Relaxed structures from a DFT study of Mo (Im-3m); in biaxial tension in (100)

They can include metastable forms, forms that only their symmetry keeps from distorting, and reference structures, such as a clean host or a free molecule. Many lattices were held, and may come from another functional.

The crystal (Mo), relaxed in r2SCAN with its biaxial tensile strain held at 0.8% and its other strains free:
{"group": "I4/mmm", "cell": {"a": 3.177, "c": 3.135}, "sites": [["Mo", "2a", 0, 0, 0]]}

The crystal (Mo), relaxed in r2SCAN with its biaxial tensile strain held at 2% and its other strains free:
{"group": "I4/mmm", "cell": {"a": 3.214, "c": 3.112}, "sites": [["Mo", "2a", 0, 0, 0]]}

The crystal (Mo), relaxed in r2SCAN with its biaxial tensile strain held at 4% and its other strains free:
{"group": "I4/mmm", "cell": {"a": 3.277, "c": 3.075}, "sites": [["Mo", "2a", 0, 0, 0]]}

The crystal (Mo), relaxed in r2SCAN with its biaxial tensile strain held at 6% and its other strains free:
{"group": "I4/mmm", "cell": {"a": 3.34, "c": 3.036}, "sites": [["Mo", "2a", 0, 0, 0]]}

The crystal (Mo), relaxed in r2SCAN with its biaxial tensile strain held at 8% and its other strains free:
{"group": "I4/mmm", "cell": {"a": 3.404, "c": 2.99}, "sites": [["Mo", "2a", 0, 0, 0]]}

The crystal (Mo), relaxed in r2SCAN with its biaxial tensile strain held at 10% and its other strains free:
{"group": "I4/mmm", "cell": {"a": 3.467, "c": 2.86}, "sites": [["Mo", "2a", 0, 0, 0]]}

The crystal (Mo), relaxed in r2SCAN with its biaxial tensile strain held at 9% and its other strains free:
{"group": "I4/mmm", "cell": {"a": 3.435, "c": 2.946}, "sites": [["Mo", "2a", 0, 0, 0]]}

The crystal (Mo), relaxed in r2SCAN with its biaxial tensile strain held at 9.5% and its other strains free:
{"group": "I4/mmm", "cell": {"a": 3.451, "c": 2.915}, "sites": [["Mo", "2a", 0, 0, 0]]}

The crystal (Mo), relaxed in r2SCAN with its biaxial tensile strain held at 8.53% and its other strains free:
{"group": "I4/mmm", "cell": {"a": 3.42, "c": 2.968}, "sites": [["Mo", "2a", 0, 0, 0]]}

The crystal (Mo), relaxed in PBEsol with its biaxial tensile strain held at 0.8% and its other strains free:
{"group": "I4/mmm", "cell": {"a": 3.155, "c": 3.114}, "sites": [["Mo", "2a", 0, 0, 0]]}

The crystal (Mo), relaxed in PBEsol with its biaxial tensile strain held at 2% and its other strains free:
{"group": "I4/mmm", "cell": {"a": 3.193, "c": 3.09}, "sites": [["Mo", "2a", 0, 0, 0]]}

The crystal (Mo), relaxed in PBEsol with its biaxial tensile strain held at 4% and its other strains free:
{"group": "I4/mmm", "cell": {"a": 3.256, "c": 3.05}, "sites": [["Mo", "2a", 0, 0, 0]]}

The crystal (Mo), relaxed in PBEsol with its biaxial tensile strain held at 6% and its other strains free:
{"group": "I4/mmm", "cell": {"a": 3.318, "c": 3.01}, "sites": [["Mo", "2a", 0, 0, 0]]}

The crystal (Mo), relaxed in PBEsol with its biaxial tensile strain held at 10% and its other strains free:
{"group": "I4/mmm", "cell": {"a": 3.443, "c": 2.84}, "sites": [["Mo", "2a", 0, 0, 0]]}

The crystal (Mo), relaxed in PBEsol with its biaxial tensile strain held at 9% and its other strains free:
{"group": "I4/mmm", "cell": {"a": 3.412, "c": 2.906}, "sites": [["Mo", "2a", 0, 0, 0]]}

The crystal (Mo), relaxed in PBEsol with its biaxial tensile strain held at 8% and its other strains free:
{"group": "I4/mmm", "cell": {"a": 3.381, "c": 2.95}, "sites": [["Mo", "2a", 0, 0, 0]]}

The crystal (Mo), relaxed in RPBE with its biaxial tensile strain held at 0.8% and its other strains free:
{"group": "I4/mmm", "cell": {"a": 3.201, "c": 3.159}, "sites": [["Mo", "2a", 0, 0, 0]]}

The crystal (Mo), relaxed in RPBE with its biaxial tensile strain held at 2% and its other strains free:
{"group": "I4/mmm", "cell": {"a": 3.239, "c": 3.135}, "sites": [["Mo", "2a", 0, 0, 0]]}

The crystal (Mo), relaxed in RPBE with its biaxial tensile strain held at 4% and its other strains free:
{"group": "I4/mmm", "cell": {"a": 3.303, "c": 3.096}, "sites": [["Mo", "2a", 0, 0, 0]]}

The crystal (Mo), relaxed in RPBE with its biaxial tensile strain held at 6% and its other strains free:
{"group": "I4/mmm", "cell": {"a": 3.366, "c": 3.057}, "sites": [["Mo", "2a", 0, 0, 0]]}

The crystal (Mo), relaxed in RPBE with its biaxial tensile strain held at 8% and its other strains free:
{"group": "I4/mmm", "cell": {"a": 3.43, "c": 3.001}, "sites": [["Mo", "2a", 0, 0, 0]]}

The crystal (Mo), relaxed in RPBE with its biaxial tensile strain held at 10% and its other strains free:
{"group": "I4/mmm", "cell": {"a": 3.493, "c": 2.889}, "sites": [["Mo", "2a", 0, 0, 0]]}

The crystal (Mo), relaxed in RPBE with its biaxial tensile strain held at 9% and its other strains free:
{"group": "I4/mmm", "cell": {"a": 3.461, "c": 2.959}, "sites": [["Mo", "2a", 0, 0, 0]]}

The crystal (Mo), relaxed in RPBE with its biaxial tensile strain held at 8.49% and its other strains free:
{"group": "I4/mmm", "cell": {"a": 3.445, "c": 2.981}, "sites": [["Mo", "2a", 0, 0, 0]]}
